Relaxed structures: P63/mmc GaSe(0001) on P63/mmc WSe2(0001)

3 cells of GaSe(0001) on 4 of WSe2(0001), with [01-10] along [11-20]; the film is strained by +1.4% and +1.4% in the plane and −0.6% along its normal. The learned potential PET-MAD placed the film on the substrate, for up to three pairs of terminations. DFT then relaxed up to 6 Å on each side of the interface, with the rest of the substrate held and the rest of the film rigid, and the same atoms of each slab alone.

The interface (18 Ga, 50 Se and 16 W atoms), relaxed in r2SCAN+rVV10:
84
Lattice="6.5986 0 0 -3.2993 5.7146 0 0 0 60.48" pbc="T T F"
Se 1.656 0.946 6.605
Se 4.955 0.946 6.605
Se 0.006 3.803 6.605
Se 3.306 3.803 6.605
W 0.004 1.898 8.268
W 3.303 1.898 8.268
W -1.646 4.755 8.268
W 1.653 4.755 8.268
Se 1.653 0.945 9.929
Se 4.953 0.945 9.929
Se 0.004 3.803 9.929
Se 3.303 3.803 9.929
Se 0 1.905 13.245
Se 3.299 1.905 13.245
Se -1.65 4.762 13.245
Se 1.65 4.762 13.245
W 1.65 0.952 14.911
W 4.949 0.952 14.911
W 0 3.81 14.911
W 3.299 3.81 14.911
Se 0 1.905 16.577
Se 3.299 1.905 16.577
Se -1.65 4.762 16.577
Se 1.65 4.762 16.577
Se 1.65 0.952 19.787
Se 4.949 0.952 19.787
Se 0 3.81 19.787
Se 3.299 3.81 19.787
W 0 1.905 21.453
W 3.299 1.905 21.453
W -1.65 4.762 21.453
W 1.65 4.762 21.453
Se 1.65 0.952 23.119
Se 4.949 0.952 23.119
Se 0 3.81 23.119
Se 3.299 3.81 23.119
Se -0.025 1.904 26.398
Se 3.275 1.912 26.398
Se -1.668 4.765 26.399
Se 1.626 4.765 26.399
W 1.628 0.955 28.063
W 4.921 0.954 28.065
W -0.02 3.809 28.066
W 3.278 3.818 28.065
Se -0.027 1.899 29.725
Se 3.273 1.917 29.727
Se -1.664 4.765 29.73
Se 1.625 4.765 29.737
Se 3.667 0.887 33.243
Se 0.369 2.805 33.246
Se 3.663 4.701 33.238
Ga 5.867 0.892 34.373
Ga 2.568 2.798 34.374
Ga -0.736 4.704 34.377
Ga 5.867 0.893 36.807
Ga 2.568 2.797 36.808
Ga -0.734 4.703 36.809
Se 3.667 0.893 37.941
Se 0.367 2.798 37.941
Se 3.667 4.703 37.941
Se 5.868 0.893 41.195
Se 2.569 2.798 41.195
Se -0.731 4.703 41.195
Ga 3.669 0.892 42.335
Ga 0.369 2.797 42.335
Ga 3.669 4.702 42.335
Ga 3.666 0.895 44.771
Ga 0.367 2.8 44.771
Ga 3.666 4.705 44.771
Se 5.867 0.896 45.908
Se 2.567 2.801 45.908
Se -0.732 4.706 45.908
Se 3.666 0.896 49.164
Se 0.366 2.801 49.164
Se 3.666 4.706 49.164
Ga 5.866 0.896 50.3
Ga 2.567 2.801 50.3
Ga -0.733 4.706 50.3
Ga 5.864 0.893 52.743
Ga 2.565 2.798 52.743
Ga -0.735 4.703 52.743
Se 3.665 0.894 53.884
Se 0.366 2.799 53.884
Se 3.665 4.704 53.884

The strained slab of P63/mmc GaSe(0001) alone (18 Ga and 18 Se atoms), relaxed in r2SCAN+rVV10:
36
Lattice="6.5986 0 0 -3.2993 5.7146 0 0 0 34.56" pbc="T T F"
Se 3.667 0.891 6.948
Se 0.367 2.796 6.948
Se 3.667 4.701 6.948
Ga 5.865 0.89 8.089
Ga 2.566 2.795 8.089
Ga -0.734 4.7 8.089
Ga 5.867 0.893 10.531
Ga 2.567 2.798 10.531
Ga -0.732 4.703 10.531
Se 3.666 0.894 11.668
Se 0.367 2.799 11.668
Se 3.666 4.704 11.668
Se 5.868 0.894 14.923
Se 2.569 2.799 14.923
Se -0.731 4.704 14.923
Ga 3.669 0.893 16.063
Ga 0.369 2.798 16.063
Ga 3.669 4.703 16.063
Ga 3.666 0.896 18.499
Ga 0.367 2.801 18.499
Ga 3.666 4.706 18.499
Se 5.867 0.897 19.636
Se 2.567 2.802 19.636
Se -0.732 4.707 19.636
Se 3.666 0.897 22.892
Se 0.366 2.802 22.892
Se 3.665 4.707 22.892
Ga 5.866 0.897 24.028
Ga 2.567 2.802 24.028
Ga -0.733 4.707 24.028
Ga 5.864 0.894 26.471
Ga 2.564 2.799 26.471
Ga -0.735 4.704 26.471
Se 3.665 0.895 27.612
Se 0.366 2.8 27.612
Se 3.665 4.705 27.612
